Relaxed structures: Pnma SrCaSn(101) on R-3m RbHoSe2(10-11)

2 cells of SrCaSn(101) on 4 of RbHoSe2(10-11), with [010] along [2-31-1]; the film is strained by +3.0% and −1.3% in the plane and −0.2% along its normal. The learned potential PET-MAD placed the film on the substrate, for up to three pairs of terminations. DFT then relaxed up to 6 Å on each side of the interface, with the rest of the substrate held and the rest of the film rigid, and the same atoms of each slab alone.

The interface (32 Ca, 24 Ho, 24 Rb, 48 Se, 32 Sn and 32 Sr atoms), relaxed in r2SCAN+rVV10:
192
Lattice="-6.2643 -7.9901 0 10.4405 -7.9901 0 0 0 60.48" pbc="T T F"
Rb -2.116 -11.022 6.779
Rb 6.237 -11.022 6.779
Se -0.021 -8.677 7.8
Se 8.331 -8.677 7.8
Se -4.15 -8.612 7.762
Se 4.203 -8.613 7.762
Ho 4.162 -15.261 8.947
Ho 2.074 -7.271 8.947
Ho -2.073 -7.225 8.985
Ho 6.279 -7.225 8.985
Se 2.102 -13.378 9.74
Se 6.249 -13.318 9.684
Se 0.014 -5.388 9.74
Se 4.16 -5.328 9.684
Rb 4.125 -10.797 10.437
Rb 2.037 -2.807 10.437
Rb 0.052 -10.816 10.46
Rb -2.036 -2.826 10.46
Se -2.098 -8.249 11.545
Se 2.099 -8.242 11.536
Se 6.254 -8.249 11.545
Se 0.011 -0.252 11.536
Ho -4.177 -6.423 12.398
Ho 0.002 -6.443 12.407
Ho 4.176 -6.423 12.398
Ho 8.355 -6.443 12.407
Se 0 -12.725 13.382
Se 4.176 -12.725 13.382
Se -2.088 -4.735 13.382
Se 2.088 -4.735 13.382
Rb -2.088 -10.173 14.212
Rb 2.088 -10.173 14.212
Rb 6.264 -10.173 14.212
Rb 0 -2.183 14.212
Se -4.176 -7.621 15.042
Se 0 -7.621 15.042
Se 4.176 -7.621 15.042
Se 8.352 -7.621 15.042
Ho 4.176 -13.895 16
Ho -2.088 -5.905 16
Ho 2.088 -5.905 16
Ho 6.264 -5.905 16
Se 2.088 -12.179 16.957
Se 6.264 -12.179 16.957
Se 0 -4.189 16.957
Se 4.176 -4.189 16.957
Rb 0 -9.627 17.788
Rb 4.176 -9.627 17.788
Rb 8.352 -9.627 17.788
Rb 2.088 -1.637 17.788
Se 4.176 -15.065 18.617
Se -2.088 -7.075 18.617
Se 2.088 -7.075 18.617
Se 6.264 -7.075 18.617
Ho 2.088 -13.349 19.575
Ho -4.176 -5.359 19.575
Ho 0 -5.359 19.575
Ho 4.176 -5.359 19.575
Se 0 -11.633 20.533
Se 4.176 -11.633 20.533
Se -2.088 -3.643 20.533
Se 2.088 -3.643 20.533
Rb -2.088 -9.081 21.363
Rb 2.088 -9.082 21.363
Rb 6.264 -9.082 21.363
Rb 0 -1.091 21.363
Se -4.176 -6.53 22.193
Se 0 -6.53 22.193
Se 4.176 -6.53 22.193
Se 8.352 -6.53 22.193
Ho 4.184 -12.838 23.111
Ho -2.049 -4.789 23.147
Ho 6.266 -4.843 23.107
Ho 2.028 -4.817 23.208
Se -2.065 -11.052 24.013
Se 6.224 -11.012 24.007
Se 2.115 -11.047 24.096
Se -0.035 -3.134 24.197
Rb -4.232 -8.617 24.919
Rb 4.239 -8.465 25.014
Rb 8.396 -8.511 25.096
Rb -0.063 -8.426 25.08
Se 4.204 -13.961 25.734
Se 2.109 -5.955 25.831
Se 6.286 -5.97 25.794
Se -2.185 -5.902 25.761
Ho 6.251 -12.093 26.493
Ho 4.237 -4.124 26.521
Ho 2.065 -12.242 26.553
Ho -0.231 -4.242 27.122
Se 0.115 -10.601 27.691
Se 8.051 -10.437 27.739
Se 2.165 -2.829 27.701
Rb -3.855 -7.483 28.176
Se 4.135 -11.369 28.336
Rb 2.457 -8.21 28.268
Sn -1.004 -5.541 30.051
Sr -0.877 -9.186 30.321
Sr 6.595 -11.196 30.401
Sr 2.428 -4.509 30.355
Sr 3.399 -15.269 30.899
Ca 2.501 -11.291 30.91
Sn -4.476 -9.193 31.089
Ca 5.533 -7.271 31.184
Sn -0.508 -12.256 31.796
Sn 2.655 -8.256 31.809
Ca -0.427 -2.97 32.031
Ca -3.257 -6.656 32.072
Ca 0.309 -6.489 32.923
Sn 4.563 -12.902 33.104
Sn 7.655 -8.95 33.095
Ca -2.819 -10.454 33.25
Ca 1.51 -13.757 33.82
Ca 4.654 -9.819 33.798
Sr 0.891 -10.038 34.377
Sr 3.92 -6.109 34.427
Sr -5.637 -8.29 34.531
Sn -1.879 -7.868 34.788
Sr -2.593 -4.245 34.751
Sn 1.123 -3.997 34.757
Sn 0.211 -12.777 36.63
Sn 3.343 -8.782 36.63
Sr 3.976 -12.459 36.678
Sr 7.108 -8.464 36.678
Sr -2.605 -10.633 36.962
Sr 0.527 -6.638 36.962
Ca -3.295 -6.903 37.451
Ca -0.163 -2.908 37.451
Sn 4.099 -15.748 38.059
Sn 7.231 -11.753 38.059
Ca 1.113 -10.277 38.34
Ca 4.245 -6.282 38.34
Ca 1.687 -13.914 39.323
Ca 4.82 -9.919 39.323
Sn -1.299 -8.442 39.602
Sn 1.833 -4.447 39.602
Ca -4.345 -9.296 40.211
Ca -1.213 -5.301 40.211
Sr 5.403 -13.56 40.701
Sr 8.535 -9.565 40.701
Sr -1.175 -11.731 40.985
Sn 2.59 -11.409 41.032
Sr 1.957 -7.736 40.985
Sn 5.722 -7.414 41.032
Sn -5.695 -8.257 42.951
Sr -1.931 -7.939 42.999
Sn -2.563 -4.262 42.951
Sr 1.202 -3.944 42.999
Sr 1.929 -14.102 43.283
Sr 5.061 -10.107 43.283
Ca 1.239 -10.373 43.772
Ca 4.371 -6.378 43.772
Sn -1.808 -11.227 44.38
Sn 1.324 -7.232 44.38
Ca 5.647 -13.747 44.661
Ca 8.779 -9.752 44.661
Ca -4.219 -9.394 45.644
Ca -1.087 -5.399 45.644
Sn 3.235 -11.912 45.923
Sn 6.367 -7.917 45.923
Ca 0.189 -12.767 46.532
Ca 3.321 -8.771 46.532
Sr -0.504 -9.04 47.022
Sr 2.628 -5.045 47.022
Sr 3.359 -15.201 47.306
Sr 6.492 -11.206 47.306
Sn -3.316 -6.889 47.353
Sn -0.184 -2.894 47.353
Sn -1.183 -11.733 49.162
Sn 1.949 -7.738 49.162
Sr 2.541 -11.376 49.328
Sr 5.673 -7.381 49.328
Sr -3.939 -9.613 49.583
Sr -0.807 -5.618 49.583
Ca 5.814 -13.879 50.155
Ca 8.946 -9.884 50.155
Sn 2.742 -14.718 50.865
Sn 5.874 -10.723 50.865
Ca -0.276 -9.221 50.882
Ca 2.856 -5.226 50.882
Ca 0.23 -12.804 51.913
Ca 3.362 -8.809 51.913
Sn -2.635 -7.428 52.236
Sn 0.497 -3.433 52.236
Ca -5.563 -8.37 52.866
Ca -2.43 -4.375 52.866
Sr 3.761 -12.311 53.214
Sr 6.893 -8.316 53.214
Sn 1.136 -10.293 53.43
Sn 4.268 -6.298 53.43
Sr -2.379 -10.804 53.653
Sr 0.754 -6.809 53.653

The strained slab of Pnma SrCaSn(101) alone (32 Ca, 32 Sn and 32 Sr atoms), relaxed in r2SCAN+rVV10:
96
Lattice="-6.2643 -7.9901 0 10.4405 -7.9901 0 0 0 38.4" pbc="T T F"
Sr -0.822 -8.803 7.515
Sr 2.311 -4.808 7.516
Sn -4.308 -9.319 7.766
Sn -1.176 -5.324 7.766
Sr 3.53 -15.309 8.018
Sr 6.663 -11.315 8.017
Ca 2.397 -11.24 8.353
Ca 5.528 -7.245 8.353
Sn -0.52 -12.188 8.938
Sn 2.612 -8.193 8.939
Ca -3.385 -6.823 9.285
Ca -0.253 -2.828 9.286
Sn 4.535 -12.894 10.31
Ca -2.876 -10.412 10.285
Sn 7.667 -8.899 10.31
Ca 0.256 -6.417 10.285
Ca 1.481 -13.742 11.021
Ca 4.614 -9.748 11.021
Sr 0.793 -10.021 11.62
Sr 3.925 -6.027 11.62
Sr -5.68 -8.261 11.857
Sr -2.546 -4.268 11.857
Sn -1.952 -7.914 12.028
Sn 1.18 -3.92 12.028
Sn 0.172 -12.74 13.842
Sn 3.304 -8.745 13.842
Sr 3.936 -12.422 13.891
Sr 7.069 -8.427 13.891
Sr -2.645 -10.595 14.175
Sr 0.488 -6.6 14.175
Ca -3.335 -6.866 14.664
Ca -0.203 -2.871 14.664
Sn 4.059 -15.71 15.272
Sn 7.191 -11.715 15.272
Ca 1.073 -10.24 15.553
Ca 4.205 -6.245 15.553
Ca 1.648 -13.877 16.535
Ca 4.78 -9.882 16.535
Sn -1.339 -8.405 16.814
Sn 1.794 -4.41 16.814
Ca -4.384 -9.259 17.423
Ca -1.252 -5.264 17.423
Sr 5.363 -13.523 17.914
Sr 8.495 -9.528 17.914
Sr -1.214 -11.693 18.198
Sn 2.551 -11.372 18.244
Sr 1.918 -7.698 18.198
Sn 5.683 -7.377 18.244
Sn -5.735 -8.22 20.163
Sr -1.97 -7.902 20.212
Sn -2.603 -4.225 20.163
Sr 1.162 -3.907 20.212
Sr 1.89 -14.065 20.496
Sr 5.022 -10.07 20.496
Ca 1.199 -10.336 20.985
Ca 4.332 -6.341 20.985
Sn -1.847 -11.19 21.593
Sn 1.285 -7.195 21.593
Ca 5.607 -13.71 21.874
Ca 8.739 -9.715 21.874
Ca -4.258 -9.357 22.856
Ca -1.126 -5.362 22.856
Sn 3.196 -11.875 23.135
Sn 6.328 -7.88 23.135
Ca 0.15 -12.729 23.744
Ca 3.282 -8.734 23.744
Sr -0.543 -9.003 24.234
Sr 2.589 -5.008 24.234
Sr 3.32 -15.163 24.519
Sr 6.452 -11.168 24.519
Sn -3.356 -6.852 24.565
Sn -0.224 -2.857 24.565
Sn -1.222 -11.695 26.375
Sn 1.91 -7.7 26.375
Sr 2.502 -11.338 26.541
Sr 5.634 -7.343 26.541
Sr -3.979 -9.575 26.795
Sr -0.847 -5.58 26.795
Ca 5.775 -13.841 27.367
Ca 8.907 -9.846 27.367
Sn 2.702 -14.681 28.078
Sn 5.834 -10.686 28.078
Ca -0.316 -9.184 28.094
Ca 2.817 -5.189 28.094
Ca 0.19 -12.766 29.126
Ca 3.322 -8.771 29.126
Sn -2.674 -7.391 29.448
Sn 0.458 -3.396 29.448
Ca -5.602 -8.332 30.078
Ca -2.47 -4.337 30.078
Sr 3.721 -12.273 30.427
Sr 6.854 -8.278 30.427
Sn 1.097 -10.256 30.642
Sn 4.229 -6.261 30.642
Sr -2.418 -10.766 30.865
Sr 0.714 -6.771 30.865
